CaPb3Te2Br4 (Pm)

CaPb3Te2Br4 was modelled from Sr2TeI2 (R-3m; itself a constructed crystal) by replacing Sr by Pb, then replacing I by Br, then replacing 25% of the Pb by Ca in an ordered pattern.

We optimised the atoms and lattice with plane-wave r2SCAN+rVV10 in our DFT code, keeping the symmetry. We then ran the hybrid HSE06 (VASP) on the result. For comparison we relaxed it with rVV10 (our DFT code).

Computing times, on virtual CPUs of a shared AMD EPYC server
Method | k-points | One run
r2SCAN+rVV10 (our DFT code) | 5×3×3 | 80 s on 1 CPU
r2SCAN+rVV10 (VASP) | 5×3×3 | not given
rVV10 (our DFT code) | 5×3×3 | 47 s on 1 CPU
r2SCAN (VASP) | 5×3×3 | not given
TASK (VASP) | 5×3×3 | not given
HSE06 (VASP) | 3×2×1 | not given
One run is the wall time to compute the 10-atom cell from scratch, at fixed geometry with those k-points, plus any analysis of its bands, orbitals and charges, which differs between methods.

Spin-orbit coupling is left out of the properties listed below, though the crystal holds Pb and Te. The formation energy's elemental references include the Br2 molecule.

data_CaPb3Te2Br4
_symmetry_space_group_name_H-M 'Pm'
_symmetry_Int_Tables_number 6
_cell_length_a 7.783
_cell_length_b 4.467
_cell_length_c 10.215
_cell_angle_alpha 90
_cell_angle_beta 104.92
_cell_angle_gamma 90
loop_
_atom_site_label
_atom_site_fract_x
_atom_site_fract_y
_atom_site_fract_z
Ca1 0.9025 0.5 0.205
Pb1 0.3918 0 0.1898
Pb2 0.1026 0.5 0.8109
Pb3 0.6005 0 0.8024
Te1 0.9981 0 0.0052
Te2 0.5065 0.5 0.0032
Br1 0.2162 0 0.6461
Br2 0.7149 0.5 0.6404
Br3 0.7994 0 0.3452
Br4 0.2674 0.5 0.3517

At 0 K, r2SCAN+rVV10 finds no imaginary vibration at the zone centre.

Band gap (eV): r2SCAN+rVV10 gives 2.40, HSE06 gives 2.69, rVV10 gives 1.97
Formation energy (eV/atom): r2SCAN+rVV10 gives −1.255, rVV10 gives −1.156
Volume per atom (Å³): r2SCAN+rVV10 gives 34.32, rVV10 gives 34.97
Bulk modulus (GPa): rVV10 gives 23

In r2SCAN+rVV10 the gap is nearly direct in this ordered cell; the conduction edge is mainly Pb p.